Relaxed structures from a DFT study of these cases:
- an O vacancy with added N near the interface of amorphous Al2O3 on amorphous InGa3Zn2O8
- an O vacancy near the interface of amorphous Al2O3 on amorphous InGa3Zn2O8

They can include metastable forms and reference structures, such as a clean host or a free molecule. Learned potentials proposed many of the starting structures, and made any amorphous part.

A periodic cell (Al52Ga30In10NO157Zn20, charge -1), relaxed in r2SCAN:
270
Lattice="11 0 0 0 11 0 0 0 25.3497" pbc="T T T"
Ga 8.376 3.899 0.233
O 7.872 9.364 0.231
O 0.286 9.901 0.286
In 2.525 3.895 0.427
Zn 7.562 0.321 0.711
Zn 3.611 0.671 0.68
O 5.654 7.189 0.798
Ga 9.588 9.08 0.931
Ga 5.552 5.232 0.966
Ga 3.417 7.331 1.022
O 5.792 3.18 1.216
O 3.691 5.466 1.156
O 8.941 5.458 1.173
In 10.97 6.182 1.24
O 1.503 7.72 1.202
O 8.973 2.815 1.626
O 2.988 2.286 1.679
Zn 10.922 2.868 1.691
O 3.283 10.109 1.744
O 0.351 0.984 1.764
Zn 1.434 9.702 1.911
O 8.977 10.542 2.143
O 6.27 0.34 2.176
O 0.769 4.468 2.329
O 9.857 7.783 2.328
Ga 6.024 2.08 2.629
O 5.99 5.484 2.821
Zn 8.296 6.376 2.798
O 3.909 7.814 2.792
Ga 10.278 0.373 3.16
O 7.258 7.972 3.167
Zn 8.68 3.63 3.311
Ga 5.606 7.271 3.318
Ga 2.803 2.004 3.46
Ga 3.826 9.858 3.472
In 7.272 9.998 3.471
O 0.361 9.82 3.605
O 4.632 2.518 3.878
Zn 4.759 4.555 3.927
O 0.954 6.725 3.887
O 7.251 2.413 3.975
Ga 10.694 8.059 3.966
O 2.821 0.338 4.14
Ga 1.251 4.819 4.081
O 9.975 1.842 4.286
O 8.696 5.2 4.333
Zn 2.798 7.138 4.373
O 5.403 9.783 4.401
O 1.729 2.948 4.568
O 3.092 5.201 4.686
O 8.63 10.658 4.943
O 2.948 8.926 5.063
O 5.117 7.227 5.16
Zn 1.572 10.332 5.152
Ga 8.284 1.49 5.254
Ga 5.478 2.423 5.583
O 5.882 4.243 5.645
O 9.973 7.954 5.621
Zn 10.686 2.894 5.848
O 0.494 4.691 5.823
Ga 4.637 8.873 5.999
O 6.639 1.135 6.185
In 7.785 4.965 6.251
Zn 4.778 5.863 6.412
O 8.749 2.838 6.527
In 2.414 3.852 6.534
Zn 10.703 6.304 6.611
O 4.019 2.433 6.734
In 9.057 9.517 6.691
O 0.464 10.267 6.675
O 4.535 10.46 7.019
O 7.018 9.119 7.195
O 0.927 2.427 7.41
O 1.318 7.049 7.422
O 9.161 5.708 7.532
Ga 6.312 10.796 7.5
O 3.604 5.099 7.739
O 6.274 6.024 7.663
Zn 1.442 0.54 7.771
O 4.177 8.059 7.82
Ga 0.79 8.718 7.764
O 8.726 0.195 8.096
Ga 4.403 1.919 8.452
In 7.994 2.217 8.512
O 10.043 8.77 8.454
Zn 2.83 6.705 8.704
Ga 3.819 9.803 8.689
O 6.084 1.2 8.758
In 6.136 7.822 8.811
O 1.964 9.567 8.845
O 3.106 0.74 8.886
Ga 5.401 4.836 8.944
O 7.082 4.007 9.073
Ga 0.317 2.737 9.165
Zn 8.739 5.115 9.321
O 9.612 3.212 9.55
O 0.191 0.865 9.646
O 5.494 9.758 9.605
O 4.439 3.31 9.652
O 1.534 3.971 9.768
Ga 9.532 10.934 9.786
O 4.799 6.297 9.975
Ga 9.447 7.883 9.954
O 7.706 7.323 10.072
Zn 1.845 0.055 10.358
O 10.032 6.217 10.388
O 8.19 1.014 10.578
O 1.994 6.941 10.576
Zn 6.262 0.292 10.651
Ga 2.983 3.332 10.767
O 9.832 9.48 10.957
In 0.706 5.385 11.247
O 2.962 9.809 11.26
O 2.398 1.727 11.45
In 9.172 2.585 11.709
Ga 4.344 6.222 11.761
Zn 7.757 6.31 11.845
Ga 2.142 8.299 11.847
O 3.314 4.624 12.039
O 5.298 1.072 12.138
O 0.048 3.513 12.106
O 8.267 4.442 12.153
Zn 3.662 0.172 12.49
O 5.951 6.331 12.623
O 10.299 1.034 12.802
Ga 1.053 1.587 12.766
O 3.487 7.504 12.846
Ga 9.906 9.176 12.815
O 8.491 7.931 12.893
O 0.623 8.354 13.035
O 1.954 0.062 13.445
O 0.572 5.705 13.351
Ga 6.13 2.006 13.506
O 8.036 2.083 13.623
Zn 3.98 3.914 13.735
N 5.951 3.822 13.9
Al 7.924 4.042 13.863
Al 0.213 4.082 13.915
O 6.696 10.224 13.857
O 1.466 2.801 14.029
Ga 7.197 8.522 14.062
Al 5.898 5.714 14.338
Al 0.633 7.104 14.384
O 9.688 10.052 14.419
Ga 9.442 0.985 14.595
O 9.592 3.912 14.603
Al 3.744 7.522 14.644
O 7.668 5.673 14.697
O 4.138 5.727 14.806
O 5.755 7.591 14.921
O 3.365 9.293 15.052
Al 2.006 10.491 15.082
O 5.534 1.396 15.209
O 2.111 6.897 15.283
Al 6.524 10.948 15.426
O 10.253 7.345 15.464
O 3.314 3.443 15.588
Al 1.585 2.536 15.823
O 0.897 4.333 15.828
Al 2.627 5.185 15.821
O 10.621 1.901 15.904
Al 8.623 6.552 15.941
O 8.085 8.361 15.866
O 8.156 0.396 15.992
O 2.332 0.933 16.026
Al 9.923 9.079 15.96
O 0.692 9.685 15.995
Al 4.875 2.784 16.237
Al 9.871 3.565 16.398
O 5.75 9.799 16.482
Al 4.088 9.407 16.67
Al 6.334 8.059 16.761
O 5.766 4.096 16.862
O 8.187 2.931 16.952
O 9.139 5.173 16.954
O 4.326 7.721 17.112
O 7.076 6.436 17.168
Al 7.334 4.513 17.354
Al 8.081 1.293 17.516
O 2.692 5.365 17.576
O 4.375 1.874 17.656
Al 1.211 9.646 17.717
O 2.965 10.191 17.652
O 1.675 2.584 17.762
Al 2.785 1.022 17.9
O 10.259 9.157 18.044
Al 3.036 7.017 18.133
O 10.47 3.487 18.201
O 1.534 7.986 18.188
O 6.644 0.653 18.323
Al 1.342 4.361 18.325
O 6.93 8.571 18.418
O 9.468 0.868 18.532
Al 0.053 1.825 18.524
O 0.999 0.219 18.566
O 0.273 5.743 18.614
Al 9.591 5.069 18.921
Al 7.43 6.905 18.923
Al 10.91 7.449 18.93
O 7.675 4.811 19.109
O 9.168 6.919 19.085
Al 5.226 1.6 19.198
Al 6.49 10.092 19.321
Al 9.558 10.273 19.336
O 3.471 0.956 19.698
O 4.865 9.378 19.702
O 3.579 6.827 19.783
O 6.063 2.95 20.129
O 2.031 4.247 20.058
O 6.104 6.484 20.056
O 0.607 1.906 20.242
O 8.056 10.064 20.216
Al 1.123 0.16 20.461
Al 6.311 4.739 20.47
O 5.819 0.507 20.622
O 2.239 9.75 20.609
O 9.911 4.724 20.666
O 0.328 7.539 20.657
Al 5.039 7.845 20.652
Al 3.91 10.511 20.687
Al 3.063 5.511 20.814
O 10.562 10.332 20.755
Al 1.43 3.045 21.236
O 4.494 4.648 21.412
Al 6.663 1.867 21.468
Al 0.15 5.863 21.502
Al 1.86 8.16 21.532
O 6.364 8.541 21.696
O 1.903 6.247 21.919
O 3.71 8.171 21.91
Al 7.709 9.564 21.888
O 8.351 2.35 21.98
O 7.304 4.901 22.027
Al 8.994 4.232 22.136
O 1.124 0.408 22.27
O 2.803 2.462 22.261
O 0.512 3.962 22.396
O 4.03 10.933 22.504
Al 10.743 10.181 22.574
Al 4.24 3.423 22.666
O 9.21 9.062 22.71
O 9.901 6.06 22.752
O 7.211 0.079 22.872
O 5.729 2.48 22.855
Al 2.592 0.835 23.046
O 0.93 8.834 23.042
Al 8.53 1.338 23.455
Al 6.677 5.762 23.451
O 5.104 6.388 23.534
Al 9.34 7.482 23.545
Al 4.309 7.907 23.512
Al 5.486 10.794 23.545
O 10.047 0.478 23.871
O 9.335 3.809 23.95
Al 0.103 3.974 24.068
O 7.683 7.1 24.065
O 5.46 9.143 24.196
O 4.117 3.496 24.433
O 2.165 0.567 24.704
O 2.969 8.018 24.661
Al 5.776 2.606 24.772
O 6.706 4.567 24.837
Al 1.139 8.394 24.786
O 5.191 0.872 24.911
O 7.607 1.914 24.869
O 0.983 5.171 25.004
O 10.351 7.706 24.992
O 0.558 2.603 25.095
Al 6.664 8.177 25.086
Al 0.451 0.756 25.231

A periodic cell (Al52Ga30In10NO157Zn20, charge -1), relaxed in r2SCAN:
270
Lattice="11 0 0 0 11 0 0 0 25.3497" pbc="T T T"
Ga 8.362 3.885 0.242
O 7.862 9.363 0.232
O 0.272 9.89 0.27
In 2.507 3.898 0.427
Zn 7.555 0.319 0.719
Zn 3.598 0.686 0.686
O 5.651 7.178 0.801
Ga 9.577 9.075 0.932
Ga 5.543 5.226 0.973
Ga 3.38 7.32 1.034
O 5.772 3.184 1.217
O 8.921 5.444 1.196
O 3.679 5.46 1.164
O 1.478 7.714 1.214
In 10.951 6.171 1.264
O 8.976 2.81 1.629
O 2.978 2.298 1.682
Zn 10.925 2.852 1.706
O 3.277 10.099 1.712
O 0.345 0.966 1.756
Zn 1.423 9.729 1.892
O 8.969 10.543 2.135
O 6.269 0.354 2.189
O 0.762 4.456 2.345
O 9.846 7.784 2.334
Ga 6.033 2.096 2.634
O 5.998 5.49 2.819
Zn 8.29 6.393 2.821
O 3.896 7.817 2.781
O 7.249 7.991 3.15
Ga 10.264 0.373 3.163
Zn 8.697 3.68 3.293
Ga 5.6 7.282 3.286
Ga 3.825 9.86 3.436
Ga 2.819 2.032 3.464
In 7.273 10.01 3.482
O 0.364 9.83 3.587
O 4.643 2.542 3.885
Zn 4.766 4.574 3.929
O 0.953 6.719 3.882
O 7.272 2.462 3.95
Ga 10.709 8.07 3.955
O 2.848 0.354 4.101
Ga 1.255 4.816 4.094
O 10.005 1.871 4.265
O 8.713 5.226 4.354
Zn 2.794 7.14 4.375
O 5.394 9.79 4.381
O 1.744 2.949 4.591
O 3.097 5.204 4.694
O 8.666 10.701 4.908
O 2.924 8.944 5.029
O 5.097 7.243 5.125
Zn 1.584 10.392 5.112
Ga 8.306 1.536 5.215
Ga 5.485 2.46 5.59
O 5.907 4.27 5.642
O 9.993 7.988 5.609
O 0.509 4.698 5.839
Zn 10.717 2.889 5.857
Ga 4.602 8.888 5.958
O 6.655 1.156 6.13
In 7.815 4.973 6.285
Zn 4.802 5.879 6.382
O 8.774 2.852 6.511
In 2.428 3.863 6.555
Zn 10.728 6.34 6.587
O 0.5 10.313 6.635
In 9.124 9.591 6.677
O 4.05 2.461 6.764
O 4.512 10.492 6.966
O 7.069 9.194 7.137
O 1.392 7.063 7.349
O 0.948 2.439 7.428
Ga 6.284 10.825 7.415
O 9.207 5.744 7.55
O 6.304 6.082 7.625
O 3.657 5.11 7.737
Ga 0.887 8.744 7.672
Zn 1.461 0.553 7.806
O 4.188 8.091 7.761
O 8.863 0.229 8.115
O 10.156 8.766 8.357
Ga 4.454 1.962 8.486
In 8.033 2.2 8.496
O 6.126 1.194 8.717
Zn 2.89 6.74 8.667
In 6.166 7.88 8.719
Ga 3.835 9.846 8.653
O 1.992 9.636 8.794
O 3.158 0.785 8.923
O 7.1 4.022 8.918
Ga 5.421 4.876 8.903
Ga 0.334 2.75 9.193
Zn 8.808 5.049 9.298
O 9.62 3.212 9.54
O 5.495 9.756 9.539
O 0.271 0.897 9.681
O 4.496 3.349 9.689
Ga 9.602 0.011 9.835
O 1.575 3.979 9.753
Ga 9.547 7.947 9.833
O 4.822 6.341 9.94
O 7.766 7.607 9.977
Zn 1.936 0.133 10.408
O 9.98 6.272 10.431
O 1.967 7.04 10.475
Zn 6.322 0.214 10.593
O 8.213 1.04 10.578
Ga 3.033 3.375 10.793
O 9.913 9.5 10.925
In 0.767 5.445 11.138
O 3 9.816 11.257
O 2.432 1.798 11.525
Zn 7.959 6.524 11.587
In 9.059 2.623 11.829
Ga 4.458 6.21 11.755
Ga 2.239 8.283 11.819
O 10.918 3.62 12.001
O 8.13 4.536 11.976
O 3.202 4.776 11.983
O 5.377 0.83 12.113
O 6.143 6.282 12.451
Zn 3.752 0.05 12.572
O 10.393 1.08 12.802
Ga 9.971 9.159 12.768
Ga 1.144 1.566 12.862
O 3.588 7.475 12.858
O 8.591 7.869 12.925
O 0.718 8.385 12.99
Al 6.852 4.793 13.153
O 0.699 5.732 13.253
Ga 6.196 1.867 13.422
N 5.602 3.578 13.426
O 2.041 0.069 13.513
O 8.06 1.837 13.564
Zn 3.805 3.988 13.72
Al 0.147 4.14 13.679
O 6.679 10.076 13.883
O 1.395 2.943 14.053
Ga 7.254 8.395 14.104
Al 0.752 7.122 14.283
O 9.736 10.008 14.371
Ga 9.419 0.915 14.543
O 9.784 4.35 14.739
O 7.429 5.602 14.695
Al 3.818 7.5 14.687
O 4.214 5.716 15.018
O 5.768 7.617 15.069
O 3.402 9.278 15.06
O 5.577 1.353 15.186
Al 2.029 10.46 15.15
Al 9.075 5.89 15.342
O 2.149 6.854 15.262
O 10.285 7.24 15.264
Al 6.548 10.888 15.407
O 3.294 3.441 15.608
Al 5.875 5.801 15.676
O 10.569 1.958 15.794
Al 1.54 2.573 15.864
Al 2.645 5.192 15.94
O 8.138 8.402 15.872
Al 9.894 8.96 15.891
O 8.173 0.329 15.996
O 2.289 0.964 16.027
O 0.673 9.613 16.004
Al 4.855 2.714 16.134
O 0.991 4.321 16.224
Al 9.854 3.515 16.435
O 5.857 4.142 16.507
O 5.767 9.823 16.561
Al 4.11 9.36 16.702
Al 6.58 8.201 16.785
O 8.157 2.849 16.99
O 9.011 5.148 16.958
O 4.216 7.694 17.131
O 6.715 6.388 17.209
Al 7.371 4.405 17.382
Al 8.088 1.2 17.523
O 4.409 1.945 17.647
O 2.931 10.196 17.59
O 2.776 5.372 17.686
Al 1.173 9.611 17.743
O 1.643 2.509 17.842
Al 2.785 1.022 17.902
O 10.248 9.088 18.098
O 10.393 3.435 18.231
Al 1.295 4.366 18.2
Al 3.006 7.039 18.212
O 1.499 7.966 18.241
O 6.645 0.621 18.357
O 9.475 0.813 18.543
O 7.005 8.558 18.476
O 0.974 0.169 18.615
Al 0.045 1.798 18.604
O 0.205 5.728 18.564
Al 7.355 6.832 18.929
Al 9.565 5.046 18.964
Al 10.847 7.422 18.953
O 7.595 4.774 19.106
O 9.094 6.85 19.13
Al 5.231 1.562 19.2
Al 6.494 10.071 19.381
Al 9.555 10.221 19.363
O 3.51 0.915 19.655
O 4.861 9.347 19.701
O 3.544 6.852 19.861
O 1.955 4.262 20.048
O 6.041 2.923 20.136
O 6.06 6.457 20.102
O 0.578 1.861 20.308
O 8.058 10.076 20.266
Al 1.093 0.11 20.497
Al 6.24 4.713 20.522
O 5.811 0.475 20.643
O 2.236 9.728 20.618
O 9.885 4.682 20.69
O 0.311 7.475 20.673
Al 5.013 7.832 20.695
Al 3.906 10.482 20.694
Al 3.018 5.486 20.817
O 10.547 10.276 20.791
Al 1.407 3.05 21.231
O 4.457 4.613 21.402
Al 6.647 1.839 21.484
Al 0.148 5.816 21.539
Al 1.85 8.127 21.546
O 6.352 8.547 21.704
O 3.698 8.2 21.947
Al 7.701 9.558 21.924
O 8.329 2.339 21.989
O 7.27 4.881 22.043
O 1.902 6.23 21.962
O 2.778 2.438 22.247
Al 8.957 4.213 22.154
O 1.11 0.354 22.303
O 0.518 3.973 22.412
O 4.021 10.933 22.509
Al 10.725 10.148 22.607
Al 4.21 3.397 22.668
O 9.193 9.044 22.747
O 9.875 6.028 22.77
O 7.195 0.076 22.895
O 5.709 2.473 22.858
Al 2.575 0.819 23.054
O 0.906 8.791 23.051
Al 8.517 1.339 23.471
Al 6.655 5.756 23.465
O 5.08 6.374 23.52
Al 4.291 7.898 23.539
Al 9.326 7.456 23.562
Al 5.468 10.784 23.561
O 10.028 0.474 23.885
O 9.32 3.781 23.956
Al 0.086 3.973 24.08
O 7.662 7.09 24.073
O 5.445 9.134 24.212
O 4.093 3.485 24.431
O 2.155 0.572 24.714
O 2.948 8 24.676
Al 5.76 2.604 24.776
O 6.692 4.559 24.841
Al 1.117 8.368 24.796
O 5.179 0.871 24.919
O 7.589 1.918 24.881
O 0.96 5.172 25.018
O 10.331 7.684 25.009
O 0.55 2.602 25.098
Al 6.657 8.175 25.099
Al 0.437 0.753 25.228

A periodic cell (Al52Ga30In10NO157Zn20, charge +3, net moment 2 μB), relaxed in r2SCAN:
270
Lattice="11 0 0 0 11 0 0 0 25.3497" pbc="T T T"
O 7.856 9.367 0.211
Ga 8.338 3.9 0.268
O 0.311 9.899 0.289
In 2.564 3.874 0.405
Zn 7.483 0.3 0.622
O 5.596 7.16 0.638
Zn 3.658 0.623 0.682
Ga 9.593 9.098 0.899
Ga 5.562 5.224 0.972
Ga 3.464 7.314 1.039
O 8.956 5.461 1.11
O 5.87 3.192 1.186
O 3.703 5.435 1.182
In 10.989 6.193 1.222
O 1.533 7.71 1.221
O 9.02 2.791 1.585
Zn 10.964 2.874 1.645
O 3.05 2.259 1.655
O 3.329 10.048 1.734
O 0.413 1 1.751
Zn 1.471 9.666 1.9
O 8.983 10.547 2.106
O 6.257 0.357 2.17
O 0.77 4.477 2.296
O 9.847 7.79 2.292
Ga 6.025 2.103 2.619
Zn 8.289 6.371 2.715
O 6.009 5.507 2.827
O 3.967 7.767 2.831
Ga 10.294 0.382 3.09
O 7.266 7.949 3.145
Zn 8.741 3.591 3.268
Ga 2.814 1.988 3.43
In 7.285 9.982 3.396
Ga 5.638 7.26 3.482
Ga 3.886 9.819 3.458
O 0.367 9.832 3.571
O 4.628 2.573 3.858
Zn 4.722 4.604 3.9
O 0.901 6.731 3.911
Ga 10.664 8.087 3.926
O 7.245 2.468 3.97
Ga 1.209 4.818 4.042
O 2.928 0.327 4.132
O 9.939 1.823 4.239
O 8.771 5.197 4.243
Zn 2.756 7.118 4.33
O 5.448 9.663 4.407
O 1.696 2.91 4.532
O 3.043 5.19 4.646
O 8.57 10.653 4.928
O 2.969 8.872 5.076
Zn 1.618 10.31 5.051
Ga 8.256 1.482 5.211
O 5.189 7.13 5.313
Ga 5.458 2.46 5.547
O 9.978 8.026 5.61
Zn 10.736 2.817 5.742
O 5.893 4.273 5.679
O 0.427 4.671 5.773
Ga 4.645 8.798 6.009
O 6.593 1.143 6.133
In 7.856 4.884 6.094
O 8.736 2.837 6.5
In 2.379 3.876 6.457
Zn 10.637 6.309 6.476
Zn 4.831 5.758 6.608
In 8.952 9.511 6.644
O 0.575 10.394 6.619
O 3.997 2.441 6.712
O 4.481 10.387 7.026
O 6.955 9.102 7.224
O 0.939 2.401 7.333
Ga 6.261 10.807 7.403
Zn 1.732 0.619 7.526
O 9.058 5.795 7.454
O 1.101 7.122 7.461
O 3.409 5.117 7.728
Ga 0.76 8.858 7.664
O 4.179 7.973 7.916
O 8.688 0.217 8.039
O 6.224 5.893 7.966
Ga 4.422 1.965 8.421
In 8.007 2.199 8.468
Zn 2.683 6.738 8.458
O 10.036 8.978 8.455
O 6.074 1.184 8.712
Ga 3.825 9.733 8.709
O 1.986 9.511 8.837
O 3.116 0.785 8.887
In 6.152 7.801 8.877
Ga 0.319 2.64 9.066
Zn 8.841 5.073 9.201
O 7.246 3.892 9.429
Ga 5.658 4.782 9.355
O 9.662 3.207 9.506
O 0.147 0.868 9.719
O 4.471 3.321 9.686
O 1.492 3.902 9.721
O 5.45 9.683 9.651
Ga 9.539 10.889 9.699
Ga 9.523 7.939 9.866
O 7.781 7.467 10.123
Zn 1.781 0.002 10.239
O 10.056 6.26 10.382
Zn 6.297 0.214 10.524
O 5.22 6.158 10.524
O 8.198 0.971 10.562
Ga 2.935 3.25 10.672
O 2.19 6.86 10.659
O 9.87 9.479 10.967
In 0.699 5.297 11.177
O 2.886 9.811 11.238
O 2.401 1.694 11.479
In 9.095 2.618 11.62
Ga 3.777 6.209 11.579
Zn 8.103 6.435 11.767
Ga 2.117 8.352 11.906
O 3.016 4.561 12.008
O 5.338 0.718 12.115
O 0.001 3.471 12.11
O 8.296 4.594 12.155
Zn 3.569 0.155 12.445
Ga 0.984 1.572 12.723
Ga 9.873 9.2 12.801
O 10.208 1.095 12.857
O 3.525 7.508 12.879
O 8.335 8.049 12.969
O 0.589 8.355 12.996
N 5.234 3.267 13.146
O 0.589 5.719 13.275
O 5.98 4.219 13.446
O 1.892 0.082 13.477
Ga 6.295 1.246 13.563
O 7.881 2.26 13.596
Zn 3.326 3.583 13.674
Al 7.988 4.141 13.826
Al 0.216 4.108 13.858
O 1.517 2.818 13.993
Ga 7.19 8.765 14.238
Al 0.63 7.116 14.323
O 6.715 10.519 14.284
O 9.653 10.034 14.414
Ga 9.53 0.979 14.63
O 9.609 4.049 14.556
Al 3.763 7.553 14.684
O 7.535 5.647 14.752
O 4.17 5.774 14.98
O 5.75 7.705 14.964
O 3.379 9.33 15.088
Al 2.033 10.548 15.13
O 2.089 6.922 15.24
O 5.548 1.543 15.302
O 10.237 7.413 15.358
Al 5.857 5.797 15.496
O 3.261 3.5 15.648
O 10.671 2.005 15.838
O 0.85 4.374 15.768
Al 8.678 6.619 15.803
Al 1.53 2.55 15.873
Al 2.583 5.26 15.856
Al 6.553 0.233 16.042
O 8.368 0.458 16.04
O 2.386 1.008 16.05
O 8.071 8.381 15.965
Al 9.952 9.137 16.004
O 0.69 9.748 15.998
Al 4.755 2.785 16.324
Al 9.981 3.743 16.337
O 5.855 4.18 16.442
Al 4.041 9.42 16.744
O 5.71 9.85 16.68
O 8.282 3.079 16.756
O 9.124 5.328 16.91
Al 6.332 8.172 16.887
O 6.796 6.399 17.062
O 4.266 7.723 17.132
Al 7.418 4.54 17.27
Al 8.325 1.511 17.446
O 2.665 5.393 17.599
Al 1.161 9.687 17.744
O 2.909 10.245 17.673
O 6.686 1.056 17.778
O 1.63 2.649 17.788
O 4.301 2.012 17.858
Al 2.695 1.058 18.03
O 10.214 9.212 18.015
O 10.425 3.559 18.16
Al 2.972 7.052 18.189
O 1.477 8.017 18.2
Al 1.347 4.406 18.408
O 0.89 0.281 18.501
O 6.881 8.455 18.541
O 9.461 1.01 18.621
Al 0.031 1.919 18.601
O 0.262 5.783 18.597
Al 9.595 5.118 18.919
Al 5.581 1.661 19.037
O 7.63 4.843 19.008
Al 7.369 6.793 19
Al 10.866 7.473 18.982
O 9.113 6.925 19.063
Al 9.583 10.372 19.337
O 4.664 9.252 19.654
Al 6.396 9.719 19.746
O 3.529 6.754 19.811
O 2.993 0.839 19.859
O 6.248 2.888 20.142
O 2 4.235 20.098
O 6.045 6.398 20.124
O 8.09 10.146 20.181
O 5.837 0.443 20.29
O 0.518 1.95 20.282
Al 1.202 0.208 20.422
Al 6.255 4.661 20.566
O 9.884 4.749 20.637
O 2.085 9.597 20.567
Al 3.705 10.382 20.632
O 0.252 7.466 20.713
Al 4.911 7.74 20.661
O 10.586 10.382 20.743
Al 3.046 5.456 20.872
Al 1.424 3.006 21.275
O 6.409 8.707 21.332
O 4.493 4.539 21.356
Al 6.757 1.674 21.525
Al 0.14 5.804 21.55
Al 1.788 8.113 21.572
O 3.672 8.187 21.921
Al 7.792 9.637 21.883
O 8.424 2.36 21.959
O 7.326 4.874 22.027
O 1.893 6.22 21.961
Al 9.006 4.211 22.092
O 1.171 0.41 22.242
O 2.784 2.486 22.32
O 0.465 3.965 22.375
O 4.035 10.93 22.392
O 7.057 0.108 22.645
Al 10.784 10.226 22.555
Al 4.268 3.369 22.665
O 9.235 9.086 22.722
O 5.744 2.424 22.807
O 9.876 5.964 22.822
Al 2.626 0.825 23.03
O 0.917 8.833 23.057
O 5.127 6.39 23.279
Al 6.694 5.765 23.427
Al 9.366 7.474 23.534
Al 4.282 7.866 23.513
Al 5.46 10.786 23.465
Al 8.866 1.775 23.583
O 10.137 0.562 23.892
O 9.376 3.597 23.954
O 7.675 7.143 23.978
O 5.498 9.11 24.047
Al 0.149 3.984 24.071
O 4.183 3.492 24.426
O 2.229 0.519 24.688
Al 5.804 2.568 24.738
O 2.977 7.986 24.671
O 7.61 1.917 24.838
O 6.736 4.6 24.81
Al 1.154 8.392 24.796
O 5.224 0.823 24.88
O 1.011 5.186 24.988
O 10.361 7.707 24.985
Al 6.664 8.19 25.031
O 0.668 2.612 25.073
Al 0.53 0.747 25.231
